Relaxed structures: In0.5Al0.3125Ga0.1875As/AlAs on In0.375Al0.625As(110)

Each layer is strained to the substrate's lattice, and an alloy is one quasirandom cell.

Bulk In0.5Al0.3125Ga0.1875As, strained in its (110) plane (5 Al, 16 As, 3 Ga and 8 In atoms), relaxed in r2SCAN+rVV10:
32
Lattice="8.235 0 0 0 11.646 0 0 0 8.3401" pbc="T T T"
As 6.173 4.139 1.039
As 2.166 10.304 1.04
Al 4.154 0.05 1.078
In 8.197 0.061 1.081
As 2.057 4.246 1.148
In 4.154 5.78 1.078
In 8.195 5.777 1.081
As 6.067 10.186 1.15
As 4.114 1.445 3.13
As 8.132 7.388 3.13
As 0.001 1.558 3.24
Al 2.09 2.873 3.158
Ga 6.141 2.86 3.157
As 4.225 7.273 3.24
In 2.095 8.799 3.164
Ga 6.141 8.791 3.163
As 2.166 4.361 5.096
As 6.173 10.299 5.104
Al 4.15 0.056 5.18
Al 8.197 0.061 5.178
As 6.069 4.251 5.211
Al 4.153 5.775 5.182
In 8.199 5.776 5.178
As 2.057 10.42 5.213
As 8.131 1.445 7.192
As 4.122 7.157 7.191
As 4.225 1.332 7.298
In 2.095 2.869 7.259
Ga 6.14 2.85 7.263
As 0.004 7.273 7.3
In 2.1 8.795 7.259
In 6.143 8.794 7.263

Bulk AlAs, strained in its (110) plane (AlAs), relaxed in r2SCAN+rVV10:
{"group": "Imm2", "cell": {"a": 3.947, "b": 4.117, "c": 5.823}, "sites": [["Al", "2a", 0, 0, 0.2527], ["As", "2b", 0, 0.5, 0.4973]]}

A superlattice of the two layers (42 Al, 64 As, 6 Ga and 16 In atoms), relaxed in r2SCAN:
128
Lattice="8.235 0 0 0 11.646 0 0 0 32.4672" pbc="T T T"
As 2.159 10.203 0.949
Al 4.132 0.005 1.056
In 8.212 0.011 1.074
As 2.056 4.197 1.083
As 6.175 4.165 1.101
In 4.133 5.789 1.085
In 8.215 5.791 1.053
As 6.069 10.126 1.06
As 4.107 1.4 3.12
Al 2.088 2.847 3.127
As 8.131 7.368 3.128
In 2.094 8.779 3.14
Ga 6.137 8.779 3.127
As 0.001 1.519 3.234
Ga 6.137 2.829 3.177
As 4.221 7.254 3.261
As 2.165 4.331 5.074
As 6.171 10.276 5.084
Al 4.146 0.031 5.178
Al 8.197 0.038 5.18
As 6.064 4.22 5.225
Al 4.149 5.748 5.191
In 8.196 5.747 5.173
As 2.054 10.393 5.197
As 8.13 1.416 7.199
In 2.092 2.844 7.247
As 4.12 7.13 7.199
In 6.142 8.77 7.249
As 4.221 1.306 7.295
Ga 6.139 2.822 7.272
As 0.003 7.245 7.297
In 2.097 8.772 7.25
Al 4.151 0.021 9.411
In 8.199 0.032 9.431
As 6.172 4.116 9.382
In 4.15 5.757 9.431
In 8.193 5.758 9.429
As 2.165 10.271 9.382
As 2.054 4.22 9.478
As 6.065 10.16 9.479
As 4.11 1.413 11.46
Al 2.087 2.845 11.485
Ga 6.14 2.828 11.49
As 8.129 7.367 11.487
In 2.094 8.776 11.515
Ga 6.141 8.775 11.502
As 0.001 1.524 11.599
As 4.227 7.25 11.597
As 2.164 4.338 13.414
Al 4.148 0.036 13.515
As 6.073 4.219 13.534
In 8.198 5.749 13.534
Al 4.154 5.752 13.542
As 6.174 10.271 13.451
Al 8.198 0.044 13.557
As 2.056 10.385 13.581
As 4.216 1.353 15.608
As 8.137 1.385 15.62
In 2.074 2.878 15.598
Ga 6.161 2.861 15.608
As 4.121 7.105 15.587
In 2.085 8.752 15.631
In 6.158 8.751 15.604
As 0.004 7.189 15.704
As 6.176 4.356 17.614
Al 4.134 0.025 17.682
Al 8.22 0.023 17.675
As 2.06 4.432 17.727
Al 4.133 5.791 17.654
Al 8.221 5.792 17.691
As 2.065 10.305 17.749
As 6.172 10.272 17.75
As 0.001 1.511 19.637
As 4.12 1.516 19.643
Al 6.178 2.923 19.625
As 4.123 7.315 19.608
As 8.232 7.316 19.639
Al 2.06 8.741 19.65
Al 2.06 2.925 19.662
Al 6.178 8.736 19.663
Al 0.002 0.007 21.604
Al 4.119 0.009 21.61
As 2.061 4.414 21.63
As 6.178 4.413 21.601
Al 0.002 5.836 21.616
Al 4.119 5.836 21.597
As 2.061 10.227 21.621
As 6.177 10.23 21.628
As 0.002 1.497 23.576
As 4.12 1.495 23.588
Al 2.061 2.921 23.596
Al 6.178 2.923 23.579
As 0.001 7.321 23.589
As 4.12 7.319 23.576
Al 2.061 8.744 23.593
Al 6.177 8.746 23.599
Al 4.12 5.831 25.55
Al 0.001 0.013 25.551
Al 4.12 0.015 25.57
As 2.062 4.407 25.571
As 6.177 4.405 25.561
Al 0.001 5.829 25.556
As 2.061 10.235 25.56
As 6.178 10.233 25.573
As 0.001 1.504 27.519
As 4.12 1.503 27.548
Al 6.178 2.929 27.548
As 0.002 7.314 27.526
As 4.119 7.318 27.52
Al 2.06 8.741 27.524
Al 6.178 8.741 27.543
Al 2.061 2.926 27.551
Al 0.002 0.006 29.479
Al 4.118 0.006 29.516
As 2.065 4.41 29.536
As 6.174 4.416 29.536
Al 0.003 5.837 29.504
Al 4.118 5.832 29.492
As 2.061 10.24 29.483
As 6.177 10.24 29.514
As 8.233 1.532 31.396
As 4.118 7.348 31.424
As 0.001 7.382 31.421
Al 2.074 8.757 31.446
As 4.125 1.458 31.51
Al 2.075 2.884 31.485
Al 6.165 2.882 31.481
Al 6.162 8.752 31.48
